Relaxed structures: Im-3m Li(110) on P63/mmc Zn(0001)

14 cells of Li(110) on 20 of Zn(0001), with [2-21] along [1-210]; the film is strained by +1.1% and −1.0% in the plane and +0.5% along its normal. The learned potential PET-MAD placed the film on the substrate, for up to three pairs of terminations. DFT then relaxed up to 6 Å on each side of the interface, with the rest of the substrate held and the rest of the film rigid, and the same atoms of each slab alone.

The interface (Li70Zn100), relaxed in r2SCAN+rVV10:
170
Lattice="-5.2555 -9.1028 0 10.511 -4.5514 0 0 0 34.56" pbc="T T F"
Zn 3.934 -12.896 6.658
Zn -0.008 -10.62 6.658
Zn 2.62 -10.62 6.658
Zn 5.248 -10.62 6.658
Zn -3.949 -8.344 6.658
Zn -1.322 -8.344 6.658
Zn 1.306 -8.344 6.658
Zn 3.934 -8.344 6.658
Zn 6.561 -8.344 6.658
Zn -2.636 -6.068 6.658
Zn -0.008 -6.068 6.658
Zn 2.62 -6.068 6.658
Zn 5.248 -6.068 6.658
Zn 7.875 -6.068 6.658
Zn -1.322 -3.793 6.658
Zn 1.306 -3.793 6.658
Zn 3.934 -3.793 6.658
Zn 6.561 -3.793 6.658
Zn -0.008 -1.517 6.658
Zn 2.62 -1.517 6.658
Zn 2.623 -12.138 9.035
Zn 5.25 -12.138 9.035
Zn -1.319 -9.862 9.035
Zn 1.309 -9.862 9.035
Zn 3.937 -9.862 9.035
Zn 6.564 -9.862 9.035
Zn -2.633 -7.586 9.035
Zn -0.005 -7.586 9.035
Zn 2.623 -7.586 9.035
Zn 5.25 -7.586 9.035
Zn 7.878 -7.586 9.035
Zn -1.319 -5.311 9.035
Zn 1.309 -5.311 9.035
Zn 3.937 -5.311 9.035
Zn 6.564 -5.311 9.035
Zn 9.192 -5.311 9.035
Zn -0.005 -3.035 9.035
Zn 2.623 -3.035 9.035
Zn 5.25 -3.035 9.035
Zn 1.309 -0.759 9.035
Zn 3.942 -12.896 11.332
Zn 0 -10.62 11.332
Zn 2.628 -10.62 11.332
Zn 5.255 -10.62 11.332
Zn -3.942 -8.344 11.332
Zn -1.314 -8.344 11.332
Zn 1.314 -8.344 11.332
Zn 3.942 -8.344 11.332
Zn 6.569 -8.344 11.332
Zn -2.628 -6.069 11.332
Zn 0 -6.068 11.332
Zn 2.628 -6.069 11.332
Zn 5.255 -6.069 11.332
Zn 7.883 -6.069 11.332
Zn -1.314 -3.793 11.332
Zn 1.314 -3.793 11.332
Zn 3.942 -3.793 11.332
Zn 6.569 -3.793 11.332
Zn 0 -1.517 11.332
Zn 2.628 -1.517 11.332
Zn 9.189 -5.314 13.54
Zn 1.314 -0.775 13.537
Zn 2.633 -12.114 13.583
Zn 5.28 -12.099 13.558
Zn -1.306 -9.881 13.584
Zn -2.597 -7.561 13.587
Zn 0.019 -7.586 13.638
Zn 3.929 -5.322 13.63
Zn 6.558 -5.314 13.579
Zn -0.009 -3.068 13.635
Zn 2.615 -3.07 13.621
Zn 5.247 -3.045 13.614
Zn 1.332 -9.87 13.656
Zn 3.969 -9.856 13.729
Zn 2.641 -7.596 13.667
Zn 5.263 -7.596 13.682
Zn 7.881 -7.602 13.667
Zn 1.305 -5.323 13.692
Zn 6.593 -9.85 13.773
Zn -1.308 -5.309 13.756
Zn 4.007 -12.845 15.745
Zn -3.905 -8.362 15.734
Zn -1.31 -8.431 15.848
Zn 7.85 -5.977 15.844
Zn -0.081 -1.486 15.787
Zn 2.529 -1.549 15.821
Zn -0.034 -10.662 15.932
Zn 5.254 -5.99 15.918
Zn 6.6 -3.731 15.853
Zn 1.31 -8.419 15.977
Zn 2.649 -6.065 15.995
Zn 3.895 -3.76 15.979
Zn 2.679 -10.643 16.072
Zn 3.93 -8.346 16.089
Zn 0.046 -6.134 16.096
Zn -1.385 -3.76 16.133
Zn 1.226 -3.788 16.08
Zn 5.342 -10.638 16.157
Zn 6.535 -8.29 16.159
Zn -2.554 -6.129 16.175
Li -4.208 -7.943 18.245
Li 5.52 -4.138 18.237
Li 8.47 -3.76 18.196
Li 0.516 -1.953 18.248
Li 3.503 -1.543 18.229
Li 1.148 -10.246 18.299
Li -1.103 -7.623 18.306
Li 1.922 -7.346 18.319
Li 4.922 -7.081 18.326
Li 7.954 -6.818 18.303
Li 2.594 -4.493 18.321
Li 4.074 -9.918 18.393
Li 7.069 -9.626 18.431
Li -0.399 -4.796 18.388
Li -2.987 -9.329 20.722
Li 6.763 -5.405 20.736
Li 9.768 -5.091 20.703
Li 2.253 -11.583 20.759
Li 5.256 -11.263 20.784
Li 0.01 -8.992 20.769
Li 3.001 -8.644 20.807
Li 6.003 -8.319 20.822
Li -2.248 -6.403 20.795
Li 0.763 -6.082 20.793
Li 3.765 -5.742 20.779
Li -1.495 -3.47 20.807
Li 1.511 -3.156 20.782
Li 4.511 -2.817 20.757
Li 1.128 -10.296 23.252
Li 4.131 -9.971 23.252
Li 7.134 -9.646 23.252
Li -4.128 -8.02 23.252
Li -1.125 -7.695 23.252
Li 1.879 -7.37 23.252
Li 4.882 -7.045 23.252
Li 7.885 -6.72 23.252
Li -0.374 -4.769 23.252
Li 2.629 -4.444 23.252
Li 5.633 -4.119 23.252
Li 8.636 -3.794 23.252
Li 0.377 -1.843 23.252
Li 3.38 -1.518 23.252
Li 2.253 -11.595 25.677
Li 5.256 -11.27 25.677
Li -3.003 -9.319 25.677
Li 0 -8.994 25.677
Li 3.003 -8.669 25.677
Li 6.007 -8.344 25.677
Li -2.252 -6.393 25.677
Li 0.751 -6.068 25.677
Li 3.754 -5.743 25.677
Li 6.757 -5.418 25.677
Li 9.761 -5.093 25.677
Li -1.501 -3.467 25.677
Li 1.502 -3.142 25.677
Li 4.505 -2.817 25.677
Li 1.13 -10.287 28.049
Li 4.133 -9.962 28.049
Li 7.136 -9.637 28.049
Li -4.126 -8.011 28.049
Li -1.122 -7.686 28.049
Li 1.881 -7.361 28.049
Li 4.884 -7.036 28.049
Li 7.887 -6.711 28.049
Li -0.372 -4.76 28.049
Li 2.631 -4.435 28.049
Li 5.635 -4.11 28.049
Li 8.638 -3.785 28.049
Li 0.379 -1.834 28.049
Li 3.382 -1.509 28.049

The strained slab of Im-3m Li(110) alone (Li70), relaxed in r2SCAN+rVV10:
70
Lattice="-5.2555 -9.1028 0 10.511 -4.5514 0 0 0 23.04" pbc="T T F"
Li 1.136 -10.296 6.726
Li 4.139 -9.971 6.726
Li 7.142 -9.646 6.726
Li -4.119 -8.021 6.726
Li -1.116 -7.696 6.726
Li 1.887 -7.371 6.726
Li 4.89 -7.045 6.726
Li 7.893 -6.72 6.726
Li -0.365 -4.77 6.726
Li 2.638 -4.445 6.726
Li 5.641 -4.12 6.726
Li 8.644 -3.795 6.726
Li 0.385 -1.844 6.726
Li 3.388 -1.519 6.726
Li 2.261 -11.603 9.096
Li 5.264 -11.278 9.096
Li -2.995 -9.327 9.096
Li 0.009 -9.002 9.096
Li 3.012 -8.677 9.096
Li 6.015 -8.352 9.096
Li -2.244 -6.401 9.096
Li 0.759 -6.076 9.096
Li 3.762 -5.751 9.096
Li 6.766 -5.426 9.096
Li 9.769 -5.101 9.096
Li -1.493 -3.475 9.096
Li 1.51 -3.15 9.096
Li 4.513 -2.825 9.096
Li 1.135 -10.306 11.517
Li 4.138 -9.981 11.517
Li 7.141 -9.656 11.517
Li -4.121 -8.03 11.517
Li -1.118 -7.705 11.517
Li 1.885 -7.38 11.517
Li 4.888 -7.055 11.517
Li 7.892 -6.73 11.517
Li -0.367 -4.779 11.517
Li 2.636 -4.454 11.517
Li 5.639 -4.129 11.517
Li 8.642 -3.804 11.517
Li 0.384 -1.853 11.517
Li 3.387 -1.528 11.517
Li 2.26 -11.605 13.942
Li 5.263 -11.28 13.942
Li -2.996 -9.329 13.942
Li 0.007 -9.004 13.942
Li 3.01 -8.679 13.942
Li 6.013 -8.354 13.942
Li -2.245 -6.403 13.942
Li 0.758 -6.078 13.942
Li 3.761 -5.753 13.942
Li 6.764 -5.428 13.942
Li 9.767 -5.103 13.942
Li -1.494 -3.478 13.942
Li 1.509 -3.152 13.942
Li 4.512 -2.827 13.942
Li 1.137 -10.297 16.314
Li 4.14 -9.972 16.314
Li 7.143 -9.647 16.314
Li -4.119 -8.021 16.314
Li -1.116 -7.696 16.314
Li 1.887 -7.371 16.314
Li 4.891 -7.046 16.314
Li 7.894 -6.721 16.314
Li -0.365 -4.77 16.314
Li 2.638 -4.445 16.314
Li 5.641 -4.12 16.314
Li 8.645 -3.795 16.314
Li 0.386 -1.845 16.314
Li 3.389 -1.519 16.314
